Relaxed structures: P6/mmm VB2(10-11) on Pnma NiSi(001)

7 cells of VB2(10-11) on 5 of NiSi(001), with [01-1-1] along [1-10]; the film is strained by +4.1% and −1.5% in the plane and −0.3% along its normal. The learned potential PET-MAD placed the film on the substrate, for up to three pairs of terminations. DFT then relaxed up to 6 Å on each side of the interface, with the rest of the substrate held and the rest of the film rigid, and the same atoms of each slab alone.

The interface (84 B, 50 Ni, 50 Si and 42 V atoms), relaxed in r2SCAN+rVV10:
226
Lattice="3.3285 5.109 0 -13.314 5.109 0 0 0 38.4" pbc="T T F"
Si -0.831 0.936 7.107
Si -10.816 6.045 7.107
Si -7.488 6.045 7.107
Si -4.159 6.045 7.107
Si -0.831 6.045 7.107
Ni -5.825 2.421 7.524
Ni -2.497 2.422 7.524
Ni 0.832 2.422 7.524
Ni -9.154 7.531 7.524
Ni -5.825 7.53 7.524
Ni -12.481 5.022 8.186
Ni -9.153 5.022 8.186
Ni -5.824 5.022 8.186
Ni -2.496 5.022 8.186
Ni 0.833 5.022 8.186
Si -7.489 3.463 8.661
Si -4.161 3.463 8.661
Si -0.832 3.463 8.661
Si -10.818 8.572 8.661
Si -7.489 8.572 8.661
Si -2.496 1.612 9.679
Si 0.832 1.612 9.679
Si -9.153 6.721 9.679
Si -5.825 6.721 9.679
Si -2.496 6.721 9.679
Ni -10.818 5.133 10.234
Ni -7.489 5.133 10.234
Ni -4.161 5.133 10.234
Ni -0.833 5.133 10.234
Ni 2.496 5.133 10.234
Ni -4.161 2.599 10.894
Ni -0.832 2.599 10.894
Ni -10.818 7.708 10.894
Ni -7.489 7.708 10.894
Ni -4.161 7.708 10.894
Si -9.153 4.193 11.491
Si -5.824 4.193 11.491
Si -2.496 4.193 11.491
Si 0.833 4.193 11.491
Si -9.153 9.302 11.491
Si -0.832 0.914 12.406
Si -10.818 6.023 12.406
Si -7.489 6.023 12.406
Si -4.161 6.023 12.406
Si -0.832 6.023 12.406
Ni -5.825 2.513 12.994
Ni -2.496 2.513 12.994
Ni 0.832 2.513 12.994
Ni -9.153 7.622 12.994
Ni -5.825 7.622 12.994
Ni -12.482 5.068 13.677
Ni -9.153 5.068 13.677
Ni -5.825 5.068 13.677
Ni -2.496 5.068 13.677
Ni 0.832 5.068 13.677
Si -7.489 3.469 14.265
Si -4.161 3.469 14.265
Si -0.832 3.469 14.265
Si -10.818 8.578 14.265
Si -7.489 8.578 14.265
Si -2.534 1.623 15.158
Si 0.749 1.628 15.201
Si -9.141 6.769 15.187
Si -5.803 6.756 15.177
Si -2.45 6.765 15.199
Ni -4.079 5.158 15.719
Ni -0.833 5.107 15.84
Ni 2.38 5.095 15.816
Ni -10.846 5.171 15.805
Ni -7.507 5.193 15.786
Ni -10.854 7.668 16.416
Ni -4.154 7.794 16.4
Ni -0.948 2.514 16.52
Ni -4.104 2.571 16.502
Ni -7.418 7.748 16.456
Si -5.767 4.225 16.931
Si -9.2 9.263 16.954
Si -9.161 4.306 17.124
Si 0.735 3.966 17.161
Si -2.506 4.17 17.155
Si -4.118 6.074 17.783
Si -0.921 0.682 17.991
Si -11.136 6.036 17.981
Si -0.846 5.991 18.021
Si -7.375 6.062 17.97
Ni -9.126 7.507 18.302
Ni -5.61 7.639 18.528
Ni -6.043 2.712 18.582
Ni -2.474 2.217 18.666
Ni 0.242 2.363 18.997
Ni -5.597 5.145 19.167
Si -10.947 8.199 19.207
Ni 0.827 4.827 19.345
Ni -2.612 5.51 19.258
Si -7.665 4.116 19.422
Ni -12.628 4.851 19.403
Si -7.465 8.436 19.376
Si -4.137 3.5 19.457
Ni -9.614 5.369 19.507
Si -1.342 3.845 19.578
B -2.553 6.894 20.835
B -2.986 2.492 20.889
B -5.408 6.196 20.939
B -0.107 3.203 21.017
B -11.082 4.701 20.967
B -8.215 5.401 21.046
B -10.639 9.116 21.014
V -1.188 1.204 21.37
V -6.378 4.069 21.44
V -0.75 5.537 21.418
V -11.649 7.029 21.403
V -8.798 7.736 21.359
V -5.931 8.424 21.361
V -3.605 4.844 21.463
B -4.574 2.684 21.577
B 1.111 4.247 21.594
B -12.659 4.937 21.567
B -9.806 5.645 21.606
B -6.958 6.373 21.604
B -4.1 7.089 21.58
B -1.726 3.425 21.666
B 0.379 0.928 22.918
B -7.694 3.085 22.934
B 0.856 5.319 22.942
B -10.077 6.76 22.929
B -7.229 7.485 22.926
B -4.834 3.806 22.953
B -1.997 4.579 22.952
V -11.093 4.666 23.245
V -10.628 9.046 23.25
V -3.022 2.467 23.281
V -0.159 3.22 23.282
V -8.25 5.366 23.268
V -5.39 6.121 23.298
V -2.539 6.862 23.283
B -1.179 1.134 23.586
B -6.408 4.023 23.622
B -3.562 4.764 23.629
B -0.708 5.506 23.611
B -11.644 6.967 23.593
B -8.79 7.692 23.591
B -5.936 8.402 23.605
B -1.447 2.251 24.894
B 1.407 2.978 24.896
B -9.536 4.433 24.895
B -6.68 5.162 24.905
B -3.827 5.897 24.905
B -0.975 6.63 24.902
B -9.058 8.82 24.889
V 0.39 0.888 25.226
V -7.705 3.084 25.235
V -4.852 3.804 25.241
V -1.995 4.537 25.245
V 0.861 5.268 25.229
V -10.076 6.732 25.229
V -7.228 7.456 25.226
B -3.015 2.448 25.55
B -0.162 3.178 25.55
B -11.099 4.637 25.55
B -8.246 5.367 25.55
B -5.393 6.097 25.55
B -2.54 6.827 25.55
B -10.623 9.016 25.55
B -6.133 2.849 26.85
B -3.28 3.579 26.85
B -0.427 4.309 26.85
B 2.426 5.039 26.85
B -11.363 5.769 26.85
B -8.51 6.499 26.85
B -5.657 7.229 26.85
V -1.447 2.225 27.177
V 1.406 2.955 27.177
V -9.531 4.414 27.177
V -6.678 5.144 27.177
V -3.825 5.874 27.177
V -0.972 6.604 27.177
V -9.055 8.793 27.177
B 0.387 0.858 27.498
B -7.697 3.047 27.498
B -4.844 3.777 27.498
B -1.991 4.507 27.498
B 0.862 5.237 27.498
B -10.074 6.696 27.498
B -7.221 7.426 27.498
B -2.729 1.25 28.802
B 0.124 1.98 28.802
B -7.96 4.169 28.802
B -5.107 4.899 28.802
B -2.253 5.629 28.802
B -10.337 7.819 28.802
B -7.484 8.549 28.802
V -6.127 2.808 29.096
V -3.274 3.538 29.096
V -0.421 4.268 29.096
V 2.432 4.998 29.096
V -11.357 5.728 29.096
V -8.504 6.458 29.096
V -5.651 7.188 29.096
B -1.443 2.19 29.466
B 1.41 2.92 29.466
B -9.526 4.38 29.466
B -6.673 5.109 29.466
B -3.82 5.839 29.466
B -0.967 6.569 29.466
B -9.051 8.759 29.466
B -4.546 2.529 30.937
B -1.693 3.259 30.937
B 1.16 3.989 30.937
B -9.777 5.448 30.937
B -6.924 6.178 30.937
B -4.071 6.908 30.937
B -9.301 9.828 30.937
V -2.702 1.136 30.963
V 0.151 1.866 30.963
V -7.933 4.056 30.963
V -5.08 4.785 30.963
V -2.227 5.515 30.963
V -10.31 7.705 30.963
V -7.457 8.435 30.963
B -6.135 2.822 31.369
B -3.282 3.551 31.369
B -0.429 4.281 31.369
B 2.424 5.011 31.369
B -11.366 5.741 31.369
B -8.512 6.471 31.369
B -5.659 7.201 31.369

The strained slab of P6/mmm VB2(10-11) alone (84 B and 42 V atoms), relaxed in r2SCAN+rVV10:
126
Lattice="3.3285 5.109 0 -13.314 5.109 0 0 0 24" pbc="T T F"
B -3.012 2.495 6.833
B -0.159 3.225 6.833
B -11.095 4.685 6.833
B -8.242 5.415 6.833
B -5.389 6.145 6.833
B -2.536 6.874 6.833
B -10.62 9.064 6.833
V -1.208 1.239 7.231
B -4.598 2.777 7.233
B -1.745 3.507 7.234
V -6.438 4.159 7.231
B 1.108 4.237 7.233
V -3.585 4.888 7.231
B -12.681 4.966 7.233
V -0.732 5.618 7.231
B -9.828 5.696 7.234
B -6.975 6.426 7.233
V -11.669 7.078 7.231
B -4.122 7.156 7.233
V -8.816 7.808 7.231
V -5.963 8.538 7.231
B 0.385 0.919 8.718
B -7.699 3.108 8.718
B -4.846 3.838 8.718
B -1.993 4.568 8.718
B 0.86 5.298 8.718
B -10.076 6.757 8.718
B -7.223 7.487 8.718
V -3.015 2.49 9.09
V -0.162 3.22 9.09
V -11.098 4.68 9.09
V -8.245 5.41 9.09
V -5.392 6.139 9.09
V -2.539 6.869 9.09
V -10.623 9.059 9.09
B -1.182 1.13 9.397
B -6.413 4.049 9.397
B -3.56 4.779 9.397
B -0.707 5.509 9.397
B -11.643 6.969 9.397
B -8.79 7.698 9.397
B -5.937 8.428 9.397
B -1.449 2.254 10.696
B 1.404 2.984 10.696
B -9.532 4.444 10.696
B -6.679 5.174 10.696
B -3.826 5.904 10.696
B -0.973 6.633 10.696
B -9.057 8.823 10.696
V 0.384 0.903 11.033
V -7.7 3.093 11.033
V -4.847 3.823 11.033
V -1.994 4.552 11.033
V 0.859 5.282 11.033
V -10.077 6.742 11.033
V -7.224 7.472 11.033
B -3.014 2.455 11.347
B -0.161 3.185 11.347
B -11.098 4.644 11.347
B -8.245 5.374 11.347
B -5.392 6.104 11.347
B -2.539 6.834 11.347
B -10.622 9.023 11.347
B -6.132 2.857 12.646
B -3.279 3.586 12.646
B -0.426 4.316 12.646
B 2.427 5.046 12.646
B -11.362 5.776 12.646
B -8.509 6.506 12.646
B -5.656 7.236 12.646
V -1.446 2.232 12.974
V 1.407 2.962 12.974
V -9.53 4.421 12.974
V -6.677 5.151 12.974
V -3.824 5.881 12.974
V -0.971 6.611 12.974
V -9.054 8.801 12.974
B 0.388 0.865 13.295
B -7.696 3.054 13.295
B -4.843 3.784 13.295
B -1.99 4.514 13.295
B 0.863 5.244 13.295
B -10.073 6.704 13.295
B -7.22 7.433 13.295
B -2.728 1.257 14.599
B 0.125 1.987 14.599
B -7.958 4.176 14.599
B -5.106 4.906 14.599
B -2.252 5.636 14.599
B -10.336 7.826 14.599
B -7.483 8.556 14.599
V -6.126 2.816 14.893
V -3.273 3.545 14.893
V -0.42 4.275 14.893
V 2.433 5.005 14.893
V -11.356 5.735 14.893
V -8.503 6.465 14.893
V -5.65 7.195 14.893
B -1.442 2.197 15.263
B 1.411 2.927 15.263
B -9.525 4.387 15.263
B -6.672 5.116 15.263
B -3.819 5.846 15.263
B -0.966 6.576 15.263
B -9.05 8.766 15.263
B -4.545 2.536 16.733
B -1.692 3.266 16.733
B 1.161 3.996 16.733
B -9.776 5.455 16.733
B -6.923 6.185 16.733
B -4.07 6.915 16.733
B -9.3 9.835 16.733
V -2.701 1.143 16.76
V 0.152 1.873 16.76
V -7.931 4.063 16.76
V -5.079 4.792 16.76
V -2.226 5.522 16.76
V -10.309 7.712 16.76
V -7.456 8.442 16.76
B -6.134 2.829 17.166
B -3.281 3.559 17.166
B -0.428 4.288 17.166
B 2.425 5.018 17.166
B -11.364 5.748 17.166
B -8.511 6.478 17.166
B -5.658 7.208 17.166
